Relaxed crystal structures

Ag2BeBr4 (I-42m), relaxed in r2SCAN+rVV10:
{"group": "I-42m", "cell": {"a": 5.998, "c": 10.928}, "sites": [["Ag", "4d", 0, 0.5, 0.25], ["Be", "2a", 0, 0, 0], ["Br", "8i", 0.2227, 0.2227, 0.1023]]}

CsAgBr2 (Cmcm), relaxed in r2SCAN+rVV10:
{"group": "Cmcm", "cell": {"a": 4.543, "b": 19.953, "c": 5.842}, "sites": [["Cs", "4c", 0, 0.4162, 0.25], ["Ag", "4c", 0, 0.2001, 0.25], ["Br", "4c", 0, 0.7765, 0.25], ["Br", "4c", 0, 0.0678, 0.25]]}

AgBr (Fm-3m), relaxed in r2SCAN+rVV10:
{"group": "Fm-3m", "cell": {"a": 5.739}, "sites": [["Ag", "4a", 0, 0, 0], ["Br", "4b", 0.5, 0.5, 0.5]]}

Na4AgBr5 (R-3m), relaxed in r2SCAN+rVV10:
{"group": "R-3m", "cell": {"a": 4.152, "c": 50.447}, "sites": [["Ag", "3a", 0, 0, 0], ["Na", "6c", 0, 0, 0.3988], ["Na", "6c", 0, 0, 0.2004], ["Br", "6c", 0, 0, 0.3014], ["Br", "6c", 0, 0, 0.0992], ["Br", "3b", 0, 0, 0.5]]}

Na4AgBr5 (I4/mmm), relaxed in r2SCAN+rVV10:
{"group": "I4/mmm", "cell": {"a": 4.134, "c": 29.252}, "sites": [["Ag", "2a", 0, 0, 0], ["Br", "4e", 0, 0, 0.0986], ["Na", "4e", 0, 0, 0.1999], ["Br", "4e", 0, 0, 0.3005], ["Na", "4e", 0, 0, 0.4015], ["Br", "2b", 0, 0, 0.5]]}

AgBr9 (C2), relaxed in r2SCAN+rVV10:
{"group": "C2", "cell": {"a": 6.722, "b": 4.414, "c": 20.164, "beta": 97.72}, "sites": [["Ag", "2a", 0, 0, 0], ["Br", "2b", 0, 0.5522, 0.5], ["Br", "4c", 0.0421, 0.2179, 0.6043], ["Br", "4c", 0.0844, 0.8834, 0.7082], ["Br", "4c", 0.1143, 0.206, 0.8122], ["Br", "4c", 0.1358, 0.5027, 0.9244]]}

Br (Cmcm), relaxed in r2SCAN+rVV10:
{"group": "Cmcm", "cell": {"a": 6.607, "b": 4.648, "c": 8.112}, "sites": [["Br", "4a", 0, 0, 0], ["Br", "4c", 0, 0.3314, 0.25]]}

AgI4Br5 (C2), relaxed in r2SCAN+rVV10:
{"group": "C2", "cell": {"a": 7.008, "b": 4.57, "c": 21.311, "beta": 97.59}, "sites": [["Ag", "2a", 0, 0, 0], ["Br", "2b", 0, 0.5528, 0.5], ["I", "4c", 0.0427, 0.2129, 0.6062], ["Br", "4c", 0.0853, 0.8724, 0.712], ["I", "4c", 0.1194, 0.2012, 0.8183], ["Br", "4c", 0.1457, 0.4977, 0.9318]]}

AgI7Br2 (C2), relaxed in r2SCAN+rVV10:
{"group": "C2", "cell": {"a": 7.163, "b": 4.613, "c": 22.346, "beta": 97.48}, "sites": [["Ag", "2a", 0, 0, 0], ["I", "2b", 0, 0.5647, 0.5], ["I", "4c", 0.0446, 0.2105, 0.6104], ["I", "4c", 0.089, 0.8514, 0.7198], ["I", "4c", 0.1247, 0.1974, 0.8269], ["Br", "4c", 0.1505, 0.5, 0.9366]]}

AgI8Br (C2), relaxed in r2SCAN+rVV10:
{"group": "C2", "cell": {"a": 7.261, "b": 4.698, "c": 22.579, "beta": 98.07}, "sites": [["Ag", "2a", 0, 0, 0], ["Br", "2b", 0, 0.52, 0.5], ["I", "4c", 0.0439, 0.1769, 0.6013], ["I", "4c", 0.089, 0.8208, 0.7057], ["I", "4c", 0.1241, 0.1716, 0.8131], ["I", "4c", 0.1445, 0.4858, 0.9281]]}

AgI8Br (P1), relaxed in r2SCAN+rVV10:
{"group": "P1", "cell": {"a": 4.298, "b": 4.306, "c": 22.689, "alpha": 96.62, "beta": 96.46, "gamma": 65.69}, "sites": [["Ag", "1a", 0, 0, 0], ["Br", "1a", 0.665, 0.6383, 0.9386], ["I", "1a", 0.944, 0.3023, 0.8291], ["I", "1a", 0.2455, 0.9273, 0.7242], ["I", "1a", 0.8331, 0.2475, 0.6164], ["I", "1a", 0.4421, 0.5465, 0.5089], ["I", "1a", 0.7599, 0.1361, 0.4001], ["I", "1a", 0.0629, 0.7422, 0.2932], ["I", "1a", 0.6779, 0.0634, 0.1853], ["I", "1a", 0.3557, 0.3536, 0.0721]]}
